Relaxed structures: Sr2CN2F2

Films of Sr2CN2F2 were cut with (11-20) or (10-11) faces. Each has the bulk's composition, and bare surfaces. Indices refer to the conventional cell of the ordered crystal (P-3m1). The in-plane lattice was held at the bulk's, and all atoms relaxed.

Sr2CN2F2 (P-3m1), relaxed in LDA (our DFT code):
{"group": "P-3m1", "cell": {"a": 3.942, "c": 8.226}, "sites": [["C", "1a", 0, 0, 0], ["F", "2d", "1/3", "2/3", 0.4045], ["N", "2c", 0, 0, 0.1494], ["Sr", "2d", "1/3", "2/3", 0.7021]]}

Sr2CN2F2 (P-3m1), relaxed in r2SCAN+SOC (our DFT code):
{"group": "P-3m1", "cell": {"a": 4.032, "c": 8.355}, "sites": [["C", "1a", 0, 0, 0], ["F", "2d", "1/3", "2/3", 0.4037], ["N", "2c", 0, 0, 0.1473], ["Sr", "2d", "1/3", "2/3", 0.7037]]}

The (11-20) surface of Sr2CN2F2 (P-3m1), 10.0 Å film, relaxed in LDA (our DFT code):
35
Lattice="8.2261 0 0 0 6.8279 0 0 0 21.0126" pbc="T T F"
F 4.907 1.142 6.564
F 3.319 5.685 6.564
Sr 2.557 1.095 6.717
N 1.179 3.074 6.701
C 0 3.414 6.682
N 7.047 3.754 6.701
Sr 5.67 5.732 6.717
C 0 0 8.521
N 6.999 0.034 8.523
Sr 5.841 2.346 8.478
Sr 2.385 4.482 8.478
N 1.228 6.794 8.523
F 3.387 2.246 8.567
F 4.839 4.582 8.567
Sr 2.48 1.106 10.506
F 4.941 1.166 10.506
C 0 3.414 10.506
N 1.228 3.354 10.506
N 6.999 3.474 10.506
F 3.285 5.661 10.506
Sr 5.746 5.722 10.506
F 3.387 2.246 12.446
F 4.839 4.582 12.446
C 0 0 12.492
N 6.999 0.034 12.49
Sr 5.841 2.346 12.535
Sr 2.385 4.482 12.535
N 1.228 6.794 12.49
Sr 2.557 1.095 14.296
N 1.179 3.074 14.311
C 0 3.414 14.33
N 7.047 3.754 14.311
Sr 5.67 5.732 14.296
F 4.907 1.142 14.449
F 3.319 5.685 14.449

The (11-20) surface of Sr2CN2F2 (P-3m1), 10.0 Å film, relaxed in r2SCAN+SOC (our DFT code):
35
Lattice="8.3565 0 0 0 6.9842 0 0 0 21.0126" pbc="T T F"
F 4.985 1.16 6.477
F 3.372 5.825 6.477
Sr 2.583 1.121 6.635
N 1.177 3.136 6.601
C 0 3.492 6.584
N 7.18 3.849 6.601
Sr 5.774 5.864 6.635
Sr 5.95 2.403 8.428
Sr 2.406 4.582 8.428
C 0 0 8.476
N 7.128 0.041 8.478
F 3.433 2.297 8.522
F 4.924 4.687 8.522
N 1.229 6.944 8.478
Sr 2.508 1.13 10.506
F 5.026 1.189 10.506
N 1.229 3.428 10.506
C 0 3.492 10.506
N 7.128 3.556 10.506
F 3.331 5.795 10.506
Sr 5.849 5.854 10.506
C 0 0 12.536
N 7.128 0.041 12.535
F 3.433 2.297 12.49
F 4.924 4.687 12.49
N 1.229 6.944 12.535
Sr 5.95 2.403 12.585
Sr 2.406 4.582 12.585
Sr 2.583 1.121 14.377
N 1.177 3.136 14.411
C 0 3.492 14.428
N 7.18 3.849 14.411
Sr 5.774 5.864 14.377
F 4.985 1.16 14.535
F 3.372 5.825 14.535

The (10-11) surface of Sr2CN2F2 (P-3m1), 9.6 Å film, relaxed in HSE06 (our DFT code):
21
Lattice="4.0438 0 0 -2.0219 9.0639 0 0 0 21.0884" pbc="T T F"
F 0 6.136 6.486
N 2.022 2.387 7.19
Sr 2.022 7.405 7.203
C 2.022 1.182 7.363
Sr 0 3.935 7.607
N 0 9.028 7.574
F 2.022 5.241 8.314
F 2.022 7.679 9.643
N 0 3.875 10.238
Sr 0 9.007 10.28
C 0 2.69 10.544
Sr 2.022 5.437 10.808
N 0 1.505 10.851
F 0 6.765 11.445
F 2.022 0.14 12.775
Sr 0 1.446 13.481
N 2.022 5.416 13.514
C 2.022 4.198 13.725
N 2.022 2.993 13.898
Sr 0 7.039 13.886
F 2.022 8.309 14.603

The (10-11) surface of Sr2CN2F2 (P-3m1), 9.6 Å film, relaxed in PBEsol (Quantum ESPRESSO):
21
Lattice="4.0056 0 0 -2.0028 9.0092 0 0 0 21.0884" pbc="T T F"
F 0 6.097 6.519
N 2.003 2.395 7.247
Sr 2.003 7.353 7.232
C 2.003 1.176 7.408
Sr 0 3.926 7.648
N 0 8.953 7.603
F 2.003 5.214 8.34
F 2.003 7.626 9.649
N 0 3.874 10.25
Sr 0 8.943 10.275
C 0 2.674 10.544
N 0 1.474 10.838
Sr 2.003 5.414 10.813
F 0 6.731 11.439
F 2.003 0.133 12.748
Sr 0 1.422 13.44
N 2.003 5.404 13.485
C 2.003 4.172 13.68
N 2.003 2.953 13.841
Sr 0 7.005 13.856
F 2.003 8.26 14.57

The (10-11) surface of Sr2CN2F2 (P-3m1), 9.6 Å film, relaxed in r2SCAN (our DFT code):
21
Lattice="4.0326 0 0 -2.0163 9.0554 0 0 0 21.0884" pbc="T T F"
F 0 6.068 6.507
Sr 2.016 7.342 7.198
N 2.016 2.351 7.279
C 2.016 1.134 7.394
N 0 8.959 7.546
Sr 0 3.9 7.669
F 2.016 5.207 8.348
F 2.016 7.649 9.634
Sr 0 8.984 10.249
N 0 3.891 10.3
C 0 2.688 10.544
N 0 1.484 10.789
Sr 2.016 5.447 10.839
F 0 6.782 11.454
F 2.016 0.169 12.74
Sr 0 1.475 13.419
N 2.016 5.471 13.542
C 2.016 4.242 13.695
N 2.016 3.025 13.809
Sr 0 7.089 13.89
F 2.016 8.362 14.582

The (10-11) surface of Sr2CN2F2 (P-3m1), 9.6 Å film, relaxed in LDA (our DFT code):
21
Lattice="3.9421 0 0 -1.971 8.9064 0 0 0 21.0884" pbc="T T F"
F 0 5.981 6.59
Sr 1.971 7.223 7.27
N 1.971 2.342 7.365
C 1.971 1.126 7.472
N 0 8.804 7.621
Sr 0 3.865 7.729
F 1.971 5.136 8.398
F 1.971 7.518 9.652
N 0 3.845 10.297
Sr 0 8.824 10.257
C 0 2.643 10.544
N 0 1.442 10.791
Sr 1.971 5.37 10.831
F 0 6.675 11.436
F 1.971 0.151 12.691
Sr 0 1.422 13.359
N 1.971 5.39 13.468
C 1.971 4.161 13.616
N 1.971 2.945 13.723
Sr 0 6.971 13.818
F 1.971 8.212 14.498

The (10-11) surface of Sr2CN2F2 (P-3m1), 9.6 Å film, relaxed in r2SCAN+SOC (our DFT code):
21
Lattice="4.0323 0 0 -2.0162 9.0568 0 0 0 21.0884" pbc="T T F"
F 0 6.066 6.507
Sr 2.016 7.341 7.198
N 2.016 2.349 7.283
C 2.016 1.132 7.394
N 0 8.958 7.543
Sr 0 3.899 7.671
F 2.016 5.206 8.35
F 2.016 7.649 9.633
Sr 0 8.985 10.248
N 0 3.892 10.303
C 0 2.688 10.544
N 0 1.484 10.786
Sr 2.016 5.448 10.841
F 0 6.784 11.455
F 2.016 0.17 12.739
Sr 0 1.478 13.417
N 2.016 5.475 13.545
C 2.016 4.245 13.695
N 2.016 3.027 13.806
Sr 0 7.092 13.891
F 2.016 8.367 14.581
